Relaxed point defects in LiSc3Zn4 (Im-3m)

Each is one defect in a periodic cell, named by the atoms that it adds and removes. Nearby atoms may have rearranged, and its site needn't be the most stable one. Unless it was free, the lattice is the bulk crystal's, which may come from another functional.

One Li vacancy (Li5Sc18Zn24), relaxed in r2SCAN:
47
Lattice="-6.586 0 6.586 3.293 -9.8791 3.293 13.1721 -19.7581 13.1721" pbc="T T T"
Zn 1.647 -4.94 1.647
Sc 3.293 -6.552 3.293
Sc -0.031 -3.281 3.251
Sc -3.293 0 3.293
Zn 1.74 -8.365 4.846
Zn 4.875 -11.465 4.875
Zn 4.875 -8.294 4.875
Zn -1.647 -4.94 4.94
Li 6.586 -13.126 6.586
Sc 3.317 -9.879 6.645
Sc 6.586 -9.879 6.586
Li 0 -6.616 6.586
Sc -3.335 -3.281 6.555
Zn 8.233 -14.819 8.233
Zn 4.961 -14.735 8.211
Zn 4.923 -11.588 8.25
Zn 1.679 -11.527 8.265
Zn -1.74 -8.365 8.326
Zn 1.679 -8.231 8.265
Sc 6.555 -16.477 9.837
Li 9.879 -16.511 9.879
Sc 3.293 -13.192 9.879
Sc 6.628 -13.16 9.91
Sc 0.059 -9.879 9.903
Li 3.293 -9.879 9.879
Zn 8.216 -18.049 11.543
Zn 8.254 -14.902 11.504
Zn 4.94 -14.819 11.526
Zn 1.625 -14.735 11.547
Zn 1.663 -11.588 11.509
Zn 11.59 -21.344 11.59
Zn 11.59 -18.173 11.59
Sc 9.82 -19.758 13.148
Sc 3.251 -16.477 13.141
Sc 13.172 -23.085 13.172
Sc 6.586 -16.445 13.172
Sc 3.324 -13.16 13.214
Zn 11.619 -21.273 14.725
Zn 8.2 -21.406 14.786
Zn 8.2 -18.11 14.786
Zn 4.956 -18.049 14.802
Zn 4.918 -14.902 14.84
Sc 6.562 -19.758 16.406
Sc 13.214 -26.356 16.496
Li 9.879 -23.022 16.465
Zn 8.139 -21.273 18.205
Sc 9.91 -26.356 19.8

One Sc vacancy (Li6Sc17Zn24), relaxed in r2SCAN:
47
Lattice="-6.586 0 6.586 3.293 -9.8791 3.293 13.1721 -19.7581 13.1721" pbc="T T T"
Sc 0 -3.361 3.293
Li 3.311 -9.819 3.353
Zn 4.94 -11.588 4.941
Zn -1.658 -4.906 4.985
Zn 1.737 -8.054 5.123
Zn 4.836 -8.022 5.137
Li 6.604 -13.232 6.646
Sc 0.036 -9.878 6.601
Sc 3.293 -9.923 6.586
Sc 6.55 -9.878 6.572
Li -0.1 -6.586 6.571
Sc -3.293 -3.274 6.586
Zn 1.75 -8.022 8.035
Zn 1.646 -11.588 8.231
Zn 4.94 -11.526 8.233
Zn -1.656 -8.241 8.189
Zn -1.656 -4.931 8.189
Zn 5.03 -14.997 8.416
Zn 8.129 -15.029 8.431
Sc -3.305 -6.586 9.836
Sc 3.329 -13.174 9.894
Sc 6.586 -13.128 9.879
Sc 0 -9.824 9.879
Zn 8.142 -17.933 11.342
Zn 5.043 -15.029 11.328
Zn 8.142 -14.997 11.342
Zn 11.526 -21.342 11.527
Zn 1.647 -11.526 11.526
Li 6.568 -19.698 13.112
Sc 13.136 -23.053 13.158
Sc 9.879 -19.69 13.172
Sc 3.293 -16.465 13.172
Sc 6.598 -16.465 13.215
Sc 3.293 -13.227 13.172
Zn 11.526 -21.405 14.819
Zn 8.232 -21.342 14.817
Zn 4.949 -18.12 14.863
Zn 8.221 -18.145 14.864
Li 9.861 -23.111 16.405
Sc 13.172 -26.344 16.465
Sc 6.586 -19.777 16.465
Li 3.393 -16.465 16.48
Zn 8.233 -21.405 18.112
Zn 4.951 -18.145 18.066
Zn 8.242 -24.689 18.156
Sc 9.879 -26.344 19.758
Zn 8.244 -24.664 21.359

One Zn vacancy (Li6Sc18Zn23), relaxed in r2SCAN:
47
Lattice="-6.586 0 6.586 3.293 -9.8791 3.293 13.1721 -19.7581 13.1721" pbc="T T T"
Zn 1.693 -4.878 1.693
Sc 3.311 -6.637 3.311
Sc -0.018 -3.286 3.322
Zn 1.66 -4.968 4.933
Zn 4.975 -11.614 4.975
Zn 1.582 -8.2 4.966
Sc 3.309 -9.861 6.535
Li 6.586 -13.172 6.586
Li -0.008 -6.579 6.579
Sc -3.264 -3.286 6.568
Zn 8.197 -14.73 8.197
Zn 1.661 -11.471 8.247
Zn 4.946 -11.497 8.219
Zn -1.62 -8.2 8.168
Zn 1.647 -8.233 8.233
Zn -1.653 -4.968 8.246
Sc 9.861 -19.707 9.861
Sc 6.637 -16.483 9.863
Li 9.874 -16.438 9.874
Sc 3.293 -13.172 9.879
Sc 6.557 -13.179 9.897
Sc -0.051 -9.861 9.895
Zn 11.479 -21.466 11.479
Zn 11.526 -18.112 11.526
Zn 4.925 -14.873 11.511
Zn 1.633 -11.497 11.532
Zn 8.206 -18.144 11.59
Sc 3.311 -13.179 13.143
Sc 13.172 -23.051 13.172
Li 6.594 -19.765 13.18
Sc 9.906 -19.761 13.172
Li 13.177 -19.785 13.177
Sc 3.277 -16.483 13.223
Sc 6.582 -16.448 13.168
Zn 11.511 -24.67 14.831
Zn 8.23 -21.38 14.816
Zn 11.514 -21.432 14.833
Zn 5.004 -18.144 14.792
Zn 8.233 -18.112 14.819
Sc 13.173 -26.341 16.439
Li 9.879 -23.051 16.465
Sc 6.586 -19.761 16.492
Sc 9.883 -19.775 16.469
Zn 8.244 -24.67 18.097
Zn 11.528 -24.723 18.114
Zn 8.247 -21.432 18.1
Sc 9.853 -26.341 19.759
